Relaxed surfaces of ThMn2Sb3Pt3 (Imm2)

Miller indices refer to the conventional cell with roughly a = 4.5 Å, b = 13.7 Å, c = 6.4 Å. A slab's termination, or an adsorbate's site, needn't be the most stable one. Unless it was free, the lattice is the bulk crystal's, which may come from another functional.

A (130) slab (16 Mn, 24 Pt, 24 Sb and 8 Th atoms, net moment 71.8 μB), relaxed in r2SCAN:
72
Lattice="6.5385 0 0 0 19.3015 0 0 0 28.5656" pbc="T T F"
Pt 4.815 17.392 8.547
Pt 4.94 11.409 8.584
Sb 3.407 5.456 8.87
Sb 0.398 9.795 9.297
Sb 0.105 15.705 9.317
Th 0.029 19.224 9.322
Sb 3.206 19.288 9.404
Sb 6.533 3.068 9.483
Sb 3.086 12.999 9.534
Mn 2.909 2.801 9.687
Pt 1.773 7.311 9.692
Th 3.595 9.415 9.719
Mn 5.977 5.65 9.796
Mn 0.097 12.985 9.826
Mn 3.061 15.868 9.861
Pt 5.849 7.977 10.879
Pt 4.836 1.492 11.076
Pt 1.605 4.663 11.104
Pt 1.629 11.363 11.208
Pt 4.809 14.348 11.221
Pt 1.691 17.752 11.157
Th 3.43 6.663 12.209
Sb 3.248 3.123 12.595
Mn 6.473 3.118 12.584
Sb 6.462 0.076 12.734
Mn 0.005 9.745 12.724
Th 6.512 16.071 12.674
Mn 3.247 19.287 12.694
Sb 0.168 6.271 12.751
Sb 6.512 12.777 12.813
Mn 3.206 12.894 12.768
Sb 3.243 16.062 12.837
Sb 3.116 9.855 12.869
Pt 4.871 4.853 14.106
Pt 1.604 1.565 14.219
Pt 1.615 8.029 14.237
Pt 4.884 11.281 14.328
Pt 4.873 17.745 14.347
Pt 1.602 14.457 14.46
Sb 6.512 3.248 15.729
Sb 6.385 9.454 15.697
Mn 6.475 6.416 15.797
Sb 3.243 6.532 15.752
Mn 3.275 9.564 15.841
Sb 3.437 13.038 15.814
Sb 3.193 19.234 15.831
Mn 6.516 0.023 15.872
Th 3.243 3.239 15.891
Mn 3.204 16.191 15.982
Sb 6.518 16.186 15.971
Th 0.161 12.646 16.356
Pt 1.54 4.962 17.345
Pt 4.961 1.558 17.409
Pt 4.898 7.946 17.357
Pt 4.874 14.647 17.462
Pt 1.566 17.818 17.49
Pt 2.579 11.333 17.686
Mn 6.331 3.441 18.705
Mn 3.366 6.324 18.739
Th 0.326 9.894 18.847
Mn 2.707 13.66 18.769
Pt 5.043 11.999 18.874
Mn 6.178 16.508 18.879
Sb 6.355 6.311 19.032
Sb 3.264 16.241 19.083
Sb 6.476 0.021 19.162
Th 3.298 0.086 19.244
Sb 3.375 3.605 19.248
Sb 3.668 9.515 19.268
Sb 0.138 13.853 19.695
Pt 1.546 1.918 20.018
Pt 1.671 7.901 19.982

A (110) slab (12 Mn, 18 Pt, 18 Sb and 6 Th atoms, net moment 54.1 μB), relaxed in r2SCAN:
54
Lattice="6.5385 0 0 0 14.3913 0 0 0 28.5635" pbc="T T F"
Pt 4.933 8.596 8.237
Sb 3.066 10.455 8.444
Sb 6.496 2.998 8.591
Mn 0.225 10.294 8.802
Mn 2.617 2.506 9.252
Pt 4.934 12.097 9.552
Pt 1.522 4.919 9.655
Th 0.123 14.387 9.72
Th 3.342 7.176 9.764
Sb 0.1 7.235 9.894
Sb 3.362 14.307 9.983
Pt 4.887 2.078 10.736
Pt 1.703 9.34 10.777
Sb 3.318 4.188 11.445
Sb 0.066 11.41 11.462
Mn 3.236 11.46 11.516
Mn 6.425 4.216 11.553
Pt 5.022 6.501 12.046
Pt 1.668 13.667 12.066
Mn 3.243 1.389 12.842
Sb 6.515 1.518 12.84
Mn 0.033 8.597 12.829
Sb 3.294 8.721 12.856
Pt 1.625 3.51 13.592
Pt 4.929 10.725 13.569
Th 3.317 5.752 14.248
Sb 0.053 5.76 14.278
Th 0.048 12.961 14.315
Sb 3.323 12.953 14.285
Pt 4.894 0.812 14.971
Pt 1.659 7.988 14.994
Sb 3.245 2.804 15.723
Mn 6.512 2.933 15.722
Sb 0.025 9.992 15.708
Mn 3.303 10.116 15.735
Pt 4.938 5.046 16.498
Pt 1.752 12.212 16.517
Mn 3.156 0.106 17.01
Mn 6.506 7.253 17.048
Sb 0.049 0.134 17.118
Sb 3.335 7.303 17.102
Pt 1.618 2.243 17.828
Pt 4.972 9.373 17.787
Sb 0.092 4.406 18.58
Sb 3.369 11.478 18.67
Th 3.392 4.326 18.843
Th 0.072 11.537 18.799
Pt 4.792 13.794 18.909
Pt 1.665 6.616 19.012
Mn 5.886 1.816 19.311
Mn 3.495 8.419 19.761
Sb 3.227 1.324 19.973
Sb 6.335 8.258 20.119
Pt 1.664 10.117 20.326

A (031) slab (6 Mn, 9 Pt, 9 Sb and 3 Th atoms, net moment 25 μB), relaxed in r2SCAN with the first 9 atoms held:
27
Lattice="4.5475 0 0 2.2737 11.9499 0 0 0 25.0266" pbc="T T F"
Mn 4.547 2.593 11.547
Mn 4.547 10.561 11.545
Th 2.274 6.62 11.576
Pt 2.274 11.912 12.42
Pt 2.274 3.882 12.51
Pt 4.547 8.051 12.572
Sb 2.274 1.3 13.238
Sb 4.547 5.115 13.481
Sb 2.274 9.315 13.452
Th 2.274 1.218 7.61
Mn 4.547 5.105 8.341
Mn 2.274 9.288 8.281
Pt 4.547 2.453 8.721
Pt 2.274 6.516 8.778
Pt 4.547 10.636 8.779
Sb 4.547 7.941 9.397
Sb 2.274 3.797 9.731
Sb 2.274 11.824 9.75
Mn 2.274 4.113 15.254
Mn 4.547 7.951 15.293
Th 4.547 0.008 15.425
Pt 2.274 1.664 16.012
Pt 4.547 5.375 16.088
Pt 2.274 9.134 16.15
Sb 2.274 6.559 16.881
Sb 4.547 2.89 17.013
Sb 4.547 10.233 17.195

A (132) slab (10 Mn, 15 Pt, 15 Sb and 5 Th atoms, net moment 45 μB), relaxed in r2SCAN with the first 9 atoms held:
45
Lattice="7.9035 0 0 0.0881 11.2011 0 0 0 25.0457" pbc="T T F"
Sb 3.89 5.63 12.396
Sb 1.482 1.895 12.545
Pt 1.395 4.656 12.546
Mn 1.36 7.441 12.537
Pt 3.964 8.39 12.491
Mn 4.022 11.175 12.537
Pt 6.51 0.814 12.65
Th 6.577 3.677 12.574
Sb 6.615 9.269 12.584
Sb 1.369 1.998 7.797
Th 1.378 7.454 7.825
Sb 6.528 9.274 7.778
Sb 4.073 5.551 7.912
Pt 6.562 1.002 8.056
Mn 6.88 3.649 8.32
Pt 1.46 4.692 8.283
Pt 4.007 8.285 8.316
Mn 4.257 10.967 8.366
Sb 5.108 1.958 10.129
Th 7.821 0.04 10.178
Pt 5.307 4.698 10.223
Pt 0.081 8.336 10.234
Pt 2.651 0.916 10.251
Mn 2.717 3.698 10.325
Sb 7.945 5.633 10.295
Sb 2.71 9.334 10.344
Mn 5.404 7.415 10.356
Mn 2.72 3.635 14.734
Sb 2.586 9.387 14.719
Mn 0.13 11.101 14.73
Sb 5.155 1.774 14.826
Sb 0.155 5.61 14.807
Pt 0.099 8.353 14.79
Pt 2.616 0.868 14.859
Th 5.263 7.415 14.944
Pt 5.238 4.556 14.951
Mn 6.863 3.473 16.671
Pt 6.603 0.805 16.795
Pt 1.43 4.532 16.766
Mn 1.565 7.283 16.767
Pt 3.927 8.449 17.03
Sb 1.251 1.845 17.141
Sb 6.863 9.312 17.248
Th 3.93 0.022 17.301
Sb 3.857 5.499 17.348

A (100) slab (10 Mn, 15 Pt, 15 Sb and 5 Th atoms, net moment 45 μB), relaxed in r2SCAN:
45
Lattice="6.5385 0 0 0 13.6539 0 0 0 24.715" pbc="T T F"
Th 0.023 0 7.651
Sb 3.28 0 7.695
Sb 3.324 4.415 7.657
Sb 3.324 9.239 7.657
Pt 4.978 6.827 7.924
Pt 4.859 2.189 8.135
Pt 4.859 11.465 8.135
Mn 6.194 4.504 8.25
Mn 6.194 9.149 8.25
Pt 1.663 0 9.986
Th 3.392 6.827 10.017
Sb 0.045 2.353 10.115
Pt 1.656 4.498 10.076
Sb 0.153 6.827 10.084
Pt 1.656 9.156 10.076
Sb 0.045 11.301 10.115
Mn 3.205 2.261 10.171
Mn 3.205 11.393 10.171
Th 0.051 0 12.357
Sb 3.314 0 12.357
Pt 4.913 2.323 12.357
Sb 3.252 4.444 12.357
Mn 0.043 4.534 12.357
Pt 5.124 6.827 12.357
Mn 0.043 9.12 12.357
Sb 3.252 9.21 12.357
Pt 4.913 11.331 12.357
Mn 3.205 2.261 14.544
Mn 3.205 11.393 14.544
Sb 0.045 2.353 14.6
Pt 1.656 4.498 14.639
Sb 0.153 6.827 14.631
Pt 1.656 9.156 14.639
Sb 0.045 11.301 14.6
Pt 1.663 0 14.729
Th 3.392 6.827 14.698
Mn 6.194 4.504 16.465
Mn 6.194 9.149 16.465
Pt 4.859 2.189 16.58
Pt 4.859 11.465 16.58
Pt 4.978 6.827 16.791
Sb 3.28 0 17.02
Th 0.023 0 17.064
Sb 3.324 4.415 17.058
Sb 3.324 9.239 17.058

A (051) slab (10 Mn, 15 Pt, 15 Sb and 5 Th atoms, net moment 43.4 μB), relaxed in r2SCAN with the first 17 atoms held:
45
Lattice="4.5475 0 0 2.2737 17.7147 0 0 0 28.7399" pbc="T T F"
Mn 4.547 1.746 12.011
Sb 2.274 8.719 12.456
Pt 2.274 3.21 12.681
Mn 4.547 15.568 12.85
Sb 4.547 4.619 13.37
Pt 2.274 17.073 13.419
Th 2.274 11.722 13.711
Sb 2.274 0.839 13.937
Pt 4.547 13.331 14.382
Mn 4.547 7.78 14.531
Sb 2.274 14.753 14.976
Pt 2.274 9.243 15.201
Mn 2.274 3.887 15.37
Pt 4.547 5.392 15.939
Sb 4.547 10.652 15.89
Th 4.547 0.041 16.23
Sb 2.274 6.873 16.457
Th 4.547 17.187 8.429
Mn 4.547 3.394 8.453
Pt 2.274 4.719 8.545
Sb 4.547 6.303 8.516
Pt 4.547 0.9 9.306
Mn 2.274 13.607 9.87
Sb 2.274 2.387 10.024
Pt 4.547 15.007 10.134
Mn 4.547 9.602 10.704
Sb 2.274 16.351 10.837
Pt 2.274 11.071 10.964
Th 2.274 5.659 11.053
Sb 4.547 12.55 11.309
Pt 4.547 7.218 11.947
Pt 2.274 1.643 16.736
Mn 4.547 14.003 17.104
Sb 4.547 3.09 17.335
Pt 2.274 15.34 17.709
Mn 2.274 10.195 17.786
Pt 4.547 11.589 18.363
Sb 4.547 16.798 18.55
Pt 2.274 7.87 18.938
Sb 2.274 12.918 18.887
Th 4.547 6.032 18.961
Mn 2.274 2.021 19.315
Sb 4.547 9.249 19.68
Pt 4.547 3.438 19.959
Sb 2.274 4.271 21.069
